Relaxed structures from a DFT study of As on P's site at the In core of the 90° Shockley partial in InP (F-43m)

They can include metastable forms and reference structures, such as a clean host or a free molecule. Learned potentials proposed many of the starting structures, and made any amorphous part.

The defect in the perfect supercell (AsIn288P287, charge +2), relaxed in r2SCAN:
576
Lattice="21.7031 -20.4618 0 21.7031 20.4618 0 0 0 16.707" pbc="T T T"
P 21.704 -17.903 0
In 24.114 -17.052 0.001
P 16.879 -14.492 0
P 24.113 -14.493 0
In 19.29 -13.642 0.001
In 26.524 -13.643 0.001
P 12.056 -11.083 0
P 19.29 -11.083 0
P 26.524 -11.084 0
In 14.467 -10.232 0
In 21.701 -10.232 0.001
In 28.934 -10.233 0.001
P 14.467 -7.673 0
P 21.701 -7.673 0
P 28.935 -7.674 0
In 9.644 -6.822 0
In 16.878 -6.822 0
In 24.112 -6.822 0.001
In 31.347 -6.823 0.003
P 9.645 -4.263 0
P 16.879 -4.263 0
P 24.111 -4.263 0
P 31.33 -4.263 0.009
P 38.6 -4.263 0.01
In 4.824 -3.411 0.001
In 12.056 -3.412 0.001
In 19.289 -3.412 0
In 26.522 -3.411 0
P 4.823 -0.852 0
P 12.057 -0.853 0
P 19.29 -0.853 0
P 26.524 -0.852 0
P 40.997 -0.851 0
P 33.754 -0.836 0.008
In 0.002 0 0.001
In 7.234 -0.002 0.001
In 14.467 -0.002 0.001
In 21.701 -0.001 0
In 28.934 0 0.002
In 36.171 0 0.002
P 7.234 2.557 0
P 14.468 2.557 0
P 21.702 2.558 0
P 28.936 2.559 0
P 36.171 2.559 0
In 9.645 3.407 0.001
In 16.879 3.407 0.001
In 24.113 3.409 0
In 31.346 3.411 0
In 38.582 3.411 0.001
P 9.645 5.966 0
P 16.88 5.966 0
P 24.113 5.968 0
P 31.347 5.97 0
In 12.056 6.816 0.001
In 19.291 6.819 0.001
In 26.524 6.82 0
In 33.758 6.82 0
P 12.056 9.375 0
P 19.291 9.378 0
P 26.525 9.379 0
In 14.471 10.216 0.007
In 21.702 10.23 0
In 28.936 10.231 0
P 14.474 12.773 0.01
P 21.703 12.789 0
P 28.936 12.789 0
In 16.881 13.639 0
In 24.114 13.64 0.001
P 24.116 16.199 0
In 19.304 17.051 0.007
In 33.729 -3.391 0.05
In 20.496 -17.052 2.089
P 20.496 -14.494 2.088
P 27.731 -14.494 2.089
In 15.673 -13.641 2.089
In 22.907 -13.643 2.089
P 15.673 -11.083 2.088
P 22.907 -11.084 2.089
P 30.142 -11.084 2.088
In 10.85 -10.232 2.089
In 18.084 -10.232 2.089
In 25.318 -10.233 2.089
P 10.851 -7.673 2.088
P 18.084 -7.673 2.088
P 25.317 -7.674 2.089
P 32.553 -7.674 2.09
In 13.261 -6.822 2.089
In 20.495 -6.822 2.089
In 27.728 -6.823 2.09
In 34.963 -6.824 2.09
P 6.029 -4.262 2.088
P 13.262 -4.263 2.088
P 20.495 -4.263 2.088
P 27.72 -4.264 2.092
P 34.966 -4.264 2.105
In 8.44 -3.412 2.089
In 15.673 -3.412 2.089
In 22.905 -3.411 2.089
In 30.128 -3.411 2.096
In 37.377 -3.41 2.089
P 1.207 -0.852 2.089
P 8.44 -0.853 2.089
P 15.674 -0.853 2.088
P 22.907 -0.853 2.088
P 30.139 -0.851 2.09
P 37.377 -0.851 2.089
In 3.618 -0.001 2.089
In 10.851 -0.002 2.089
In 18.084 -0.002 2.089
In 25.317 -0.001 2.089
In 32.548 0.011 2.096
In 39.789 -0.001 2.089
P 3.617 2.558 2.089
P 10.851 2.557 2.089
P 18.085 2.556 2.088
P 25.319 2.558 2.088
P 32.551 2.567 2.091
P 39.788 2.558 2.088
In 6.028 3.409 2.089
In 13.262 3.407 2.089
In 20.496 3.409 2.089
In 27.729 3.41 2.089
In 34.965 3.411 2.089
P 13.263 5.966 2.089
P 20.497 5.968 2.088
P 27.73 5.969 2.088
P 34.965 5.97 2.088
In 8.439 6.819 2.089
In 15.675 6.813 2.091
In 22.907 6.82 2.089
In 30.141 6.821 2.088
P 15.678 9.37 2.094
P 22.908 9.378 2.088
P 30.142 9.38 2.088
In 10.851 10.228 2.089
In 18.086 10.229 2.09
In 25.319 10.23 2.089
P 18.087 12.788 2.089
P 25.32 12.789 2.088
In 20.498 13.639 2.09
In 27.731 13.641 2.089
P 20.505 16.198 2.094
In 22.914 17.051 2.091
P 21.702 -17.904 4.177
In 24.113 -17.053 4.177
P 16.879 -14.494 4.177
P 24.114 -14.494 4.177
In 19.29 -13.643 4.177
In 26.525 -13.643 4.178
P 12.056 -11.082 4.177
P 19.29 -11.084 4.177
P 26.525 -11.084 4.177
In 14.467 -10.232 4.177
In 21.701 -10.233 4.178
In 28.936 -10.232 4.178
P 14.467 -7.673 4.177
P 21.701 -7.674 4.177
P 28.935 -7.673 4.177
In 9.645 -6.822 4.177
In 16.878 -6.822 4.177
In 24.111 -6.822 4.178
In 31.346 -6.821 4.178
P 9.646 -4.263 4.177
P 16.878 -4.263 4.176
P 24.108 -4.263 4.178
P 31.345 -4.262 4.178
P 38.584 -4.263 4.177
In 4.825 -3.411 4.178
In 12.056 -3.412 4.177
In 19.289 -3.412 4.177
In 26.517 -3.411 4.18
In 33.757 -3.41 4.186
P 4.824 -0.852 4.177
P 12.057 -0.853 4.177
P 19.29 -0.854 4.176
P 26.522 -0.852 4.177
P 33.757 -0.851 4.178
P 40.995 -0.853 4.177
In 0 -0.001 4.177
In 7.234 -0.001 4.178
In 14.468 -0.002 4.177
In 21.701 -0.001 4.177
In 28.933 0.001 4.178
In 36.169 -0.001 4.178
P 7.234 2.558 4.177
P 14.468 2.557 4.177
P 21.702 2.558 4.176
P 28.935 2.56 4.177
P 36.17 2.558 4.177
In 9.645 3.409 4.178
In 16.88 3.406 4.178
In 24.112 3.41 4.177
In 31.344 3.415 4.18
In 38.582 3.409 4.177
P 9.645 5.968 4.177
P 16.881 5.964 4.179
P 24.113 5.968 4.176
P 31.346 5.973 4.178
In 12.056 6.819 4.178
In 19.291 6.818 4.178
In 26.524 6.82 4.177
In 33.758 6.821 4.177
P 12.057 9.378 4.177
P 19.292 9.377 4.178
P 26.525 9.379 4.176
In 14.468 10.228 4.178
In 21.703 10.229 4.178
In 28.935 10.231 4.177
P 14.469 12.787 4.177
P 21.704 12.788 4.178
P 28.937 12.79 4.176
In 16.88 13.64 4.177
In 24.115 13.64 4.178
P 24.118 16.199 4.179
In 19.292 17.05 4.178
In 20.496 -17.053 6.266
P 20.496 -14.494 6.265
P 27.731 -14.494 6.265
In 15.673 -13.642 6.266
In 22.907 -13.643 6.266
P 15.673 -11.084 6.265
P 22.907 -11.084 6.265
P 30.142 -11.084 6.265
In 10.85 -10.231 6.266
In 18.084 -10.232 6.266
In 25.318 -10.232 6.266
P 10.851 -7.672 6.265
P 18.084 -7.674 6.265
P 25.318 -7.673 6.265
P 32.554 -7.673 6.265
In 13.261 -6.822 6.266
In 20.494 -6.822 6.266
In 27.729 -6.822 6.266
In 34.965 -6.824 6.266
P 6.031 -4.263 6.265
P 13.262 -4.263 6.265
P 20.493 -4.264 6.265
P 27.727 -4.263 6.265
P 34.967 -4.264 6.265
In 8.441 -3.411 6.266
In 15.673 -3.412 6.266
In 22.902 -3.411 6.266
In 30.138 -3.411 6.266
In 37.378 -3.412 6.266
P 1.206 -0.852 6.265
P 8.441 -0.852 6.265
P 15.674 -0.853 6.265
P 22.906 -0.852 6.265
P 30.14 -0.851 6.265
P 37.376 -0.852 6.265
In 3.617 -0.001 6.266
In 10.851 -0.001 6.266
In 18.085 -0.003 6.266
In 25.316 0 6.266
In 32.551 0.002 6.266
In 39.788 -0.001 6.266
P 3.617 2.558 6.265
P 10.851 2.558 6.265
P 18.086 2.555 6.265
P 25.318 2.559 6.265
P 32.552 2.561 6.265
P 39.788 2.558 6.265
In 6.028 3.409 6.266
In 13.262 3.408 6.266
In 20.496 3.408 6.266
In 27.728 3.411 6.266
In 34.964 3.41 6.266
P 13.263 5.967 6.265
P 20.497 5.967 6.265
P 27.73 5.97 6.265
P 34.964 5.969 6.265
In 8.439 6.819 6.266
In 15.674 6.818 6.266
In 22.908 6.819 6.266
In 30.14 6.824 6.266
P 15.675 9.377 6.265
P 22.909 9.378 6.265
P 30.141 9.382 6.265
In 10.85 10.229 6.266
In 18.086 10.229 6.266
In 25.32 10.23 6.266
P 18.086 12.788 6.265
P 25.321 12.788 6.265
In 20.497 13.64 6.266
In 27.731 13.64 6.266
P 20.499 16.199 6.265
In 22.91 17.051 6.266
In 33.757 -3.41 8.345
P 21.702 -17.904 8.353
In 24.114 -17.053 8.354
P 16.879 -14.494 8.353
P 24.114 -14.494 8.353
In 19.29 -13.643 8.354
In 26.525 -13.642 8.354
P 12.056 -11.082 8.353
P 19.29 -11.084 8.353
P 26.525 -11.083 8.354
In 14.467 -10.232 8.354
In 21.701 -10.233 8.354
In 28.936 -10.232 8.354
P 14.467 -7.673 8.354
P 21.701 -7.674 8.353
P 28.936 -7.673 8.353
In 9.645 -6.822 8.354
In 16.878 -6.822 8.354
In 24.111 -6.822 8.354
In 31.346 -6.821 8.353
P 9.646 -4.263 8.354
P 16.878 -4.263 8.354
P 24.108 -4.263 8.352
P 31.345 -4.262 8.352
P 38.584 -4.263 8.354
In 4.825 -3.411 8.353
In 12.056 -3.412 8.354
In 19.289 -3.412 8.355
In 26.517 -3.411 8.351
P 4.824 -0.852 8.353
P 12.057 -0.853 8.354
P 19.29 -0.854 8.354
P 26.522 -0.852 8.353
P 33.757 -0.85 8.352
P 40.995 -0.852 8.353
In 0 -0.001 8.354
In 7.234 -0.001 8.354
In 14.468 -0.002 8.354
In 21.701 -0.001 8.354
In 28.933 0.001 8.353
In 36.169 -0.001 8.353
P 7.234 2.558 8.353
P 14.468 2.557 8.353
P 21.702 2.558 8.354
P 28.935 2.56 8.353
P 36.17 2.558 8.353
In 9.645 3.409 8.354
In 16.88 3.406 8.354
In 24.112 3.41 8.354
In 31.344 3.415 8.351
In 38.582 3.409 8.354
P 9.645 5.968 8.354
P 16.881 5.965 8.352
P 24.114 5.968 8.354
P 31.346 5.973 8.352
In 12.056 6.819 8.354
In 19.291 6.818 8.354
In 26.524 6.82 8.354
In 33.758 6.821 8.354
P 12.057 9.378 8.354
P 19.292 9.377 8.353
P 26.525 9.379 8.354
In 14.468 10.228 8.354
In 21.703 10.229 8.354
In 28.936 10.231 8.355
P 14.469 12.787 8.354
P 21.704 12.788 8.353
P 28.937 12.79 8.354
In 16.88 13.64 8.354
In 24.115 13.64 8.354
P 24.118 16.199 8.352
In 19.292 17.05 8.353
In 20.496 -17.052 10.442
P 20.496 -14.493 10.442
P 27.731 -14.494 10.442
In 15.673 -13.641 10.442
In 22.907 -13.643 10.442
P 15.673 -11.083 10.442
P 22.907 -11.084 10.442
P 30.142 -11.084 10.442
In 10.85 -10.232 10.442
In 18.084 -10.232 10.442
In 25.318 -10.233 10.442
P 10.851 -7.673 10.442
P 18.084 -7.673 10.442
P 25.317 -7.674 10.442
P 32.553 -7.674 10.441
In 13.261 -6.822 10.442
In 20.495 -6.822 10.442
In 27.728 -6.823 10.442
In 34.963 -6.823 10.442
P 6.029 -4.262 10.442
P 13.262 -4.263 10.442
P 20.495 -4.263 10.442
P 27.72 -4.264 10.439
P 34.966 -4.263 10.426
In 8.44 -3.412 10.442
In 15.673 -3.412 10.443
In 22.905 -3.411 10.443
In 30.128 -3.41 10.435
In 37.377 -3.41 10.442
P 1.207 -0.852 10.441
P 8.44 -0.853 10.442
P 15.674 -0.853 10.442
P 22.907 -0.853 10.442
P 30.14 -0.851 10.44
P 37.377 -0.851 10.441
In 3.618 0 10.442
In 10.851 -0.002 10.442
In 18.084 -0.002 10.443
In 25.317 -0.001 10.442
In 32.547 0.011 10.435
In 39.789 -0.001 10.443
P 3.617 2.558 10.441
P 10.851 2.557 10.442
P 18.085 2.557 10.442
P 25.319 2.558 10.442
P 32.551 2.567 10.438
P 39.788 2.558 10.442
In 6.028 3.409 10.442
In 13.262 3.407 10.442
In 20.496 3.409 10.443
In 27.729 3.41 10.442
In 34.965 3.411 10.442
P 13.263 5.966 10.441
P 20.497 5.968 10.442
P 27.73 5.969 10.442
P 34.965 5.97 10.441
In 8.439 6.819 10.442
In 15.675 6.813 10.441
In 22.907 6.82 10.443
In 30.141 6.821 10.443
P 15.678 9.371 10.437
P 22.908 9.378 10.442
P 30.142 9.38 10.442
In 10.85 10.228 10.443
In 18.086 10.229 10.442
In 25.319 10.23 10.443
P 18.087 12.788 10.441
P 25.32 12.789 10.442
In 20.498 13.639 10.442
In 27.731 13.641 10.443
P 20.505 16.198 10.437
In 22.914 17.051 10.44
P 21.704 -17.903 12.53
In 24.115 -17.052 12.53
P 16.879 -14.492 12.53
P 24.114 -14.493 12.53
In 19.29 -13.642 12.53
In 26.525 -13.643 12.53
P 12.056 -11.083 12.53
P 19.29 -11.083 12.53
P 26.524 -11.084 12.53
In 14.467 -10.232 12.531
In 21.701 -10.232 12.531
In 28.935 -10.233 12.53
P 14.467 -7.673 12.53
P 21.701 -7.673 12.53
P 28.935 -7.674 12.53
In 9.645 -6.822 12.531
In 16.878 -6.822 12.531
In 24.112 -6.822 12.531
In 31.347 -6.823 12.529
P 9.645 -4.263 12.53
P 16.879 -4.263 12.53
P 24.111 -4.263 12.53
P 31.33 -4.263 12.521
P 38.6 -4.263 12.52
In 4.824 -3.411 12.531
In 12.056 -3.412 12.531
In 19.289 -3.412 12.531
In 26.522 -3.411 12.531
In 33.729 -3.39 12.481
P 4.823 -0.852 12.53
P 12.057 -0.853 12.53
P 19.29 -0.853 12.53
P 26.524 -0.852 12.53
P 40.997 -0.851 12.53
P 33.754 -0.836 12.521
In 0.002 0 12.53
In 7.234 -0.002 12.531
In 14.467 -0.002 12.531
In 21.701 -0.001 12.531
In 28.934 0 12.53
In 36.171 0 12.529
P 7.234 2.557 12.53
P 14.468 2.557 12.53
P 21.702 2.558 12.53
P 28.936 2.559 12.53
P 36.171 2.559 12.53
In 9.645 3.407 12.531
In 16.879 3.407 12.531
In 24.113 3.409 12.531
In 31.346 3.412 12.531
In 38.582 3.411 12.53
P 9.645 5.966 12.53
P 16.88 5.966 12.53
P 24.113 5.968 12.53
P 31.347 5.97 12.53
In 12.056 6.816 12.53
In 19.291 6.819 12.531
In 26.524 6.82 12.531
In 33.758 6.82 12.531
P 12.056 9.375 12.53
P 19.291 9.378 12.53
P 26.525 9.379 12.53
In 14.471 10.216 12.525
In 21.702 10.23 12.531
In 28.936 10.231 12.531
P 14.474 12.773 12.521
P 21.703 12.789 12.53
P 28.936 12.789 12.53
In 16.881 13.639 12.532
In 24.114 13.64 12.531
P 24.116 16.199 12.53
In 19.305 17.051 12.525
In 20.5 -17.048 14.619
P 20.498 -14.49 14.618
P 27.728 -14.497 14.619
In 15.673 -13.642 14.619
In 22.909 -13.641 14.619
P 15.673 -11.083 14.619
P 22.908 -11.082 14.619
P 30.135 -11.091 14.619
In 10.85 -10.232 14.619
In 18.084 -10.232 14.619
In 25.319 -10.232 14.619
P 10.851 -7.673 14.619
P 18.084 -7.673 14.619
P 25.319 -7.673 14.619
P 32.542 -7.689 14.619
In 34.965 -6.886 14.62
In 13.261 -6.822 14.619
In 20.495 -6.822 14.619
In 27.73 -6.822 14.619
P 6.029 -4.263 14.619
P 13.262 -4.263 14.619
P 20.495 -4.263 14.619
P 27.729 -4.263 14.619
As 34.965 -4.263 14.618
In 8.44 -3.412 14.619
In 15.673 -3.412 14.619
In 22.905 -3.412 14.619
In 30.139 -3.409 14.619
In 37.435 -3.391 14.619
P 1.206 -0.852 14.619
P 8.44 -0.853 14.619
P 15.674 -0.853 14.619
P 22.907 -0.853 14.619
P 30.14 -0.851 14.618
P 37.387 -0.836 14.618
In 3.617 -0.001 14.619
In 10.851 -0.002 14.619
In 18.084 -0.002 14.619
In 25.318 -0.001 14.619
In 32.55 0 14.619
In 39.798 0.01 14.619
P 3.616 2.557 14.619
P 10.851 2.557 14.619
P 18.085 2.556 14.619
P 25.319 2.558 14.619
P 32.553 2.56 14.618
P 39.792 2.567 14.618
In 6.027 3.407 14.619
In 13.262 3.407 14.619
In 20.496 3.409 14.619
In 27.73 3.41 14.619
In 34.964 3.41 14.619
P 13.262 5.966 14.619
P 20.497 5.968 14.619
P 27.73 5.969 14.619
P 34.965 5.969 14.618
In 8.436 6.813 14.619
In 15.674 6.816 14.619
In 22.907 6.819 14.619
In 30.141 6.821 14.619
P 15.674 9.374 14.619
P 22.908 9.378 14.619
P 30.142 9.38 14.619
In 10.843 10.216 14.619
In 18.085 10.228 14.619
In 25.319 10.23 14.619
P 18.087 12.787 14.619
P 25.32 12.789 14.619
In 20.498 13.641 14.619
In 27.73 13.64 14.619
P 20.501 16.2 14.619
In 22.911 17.051 14.619
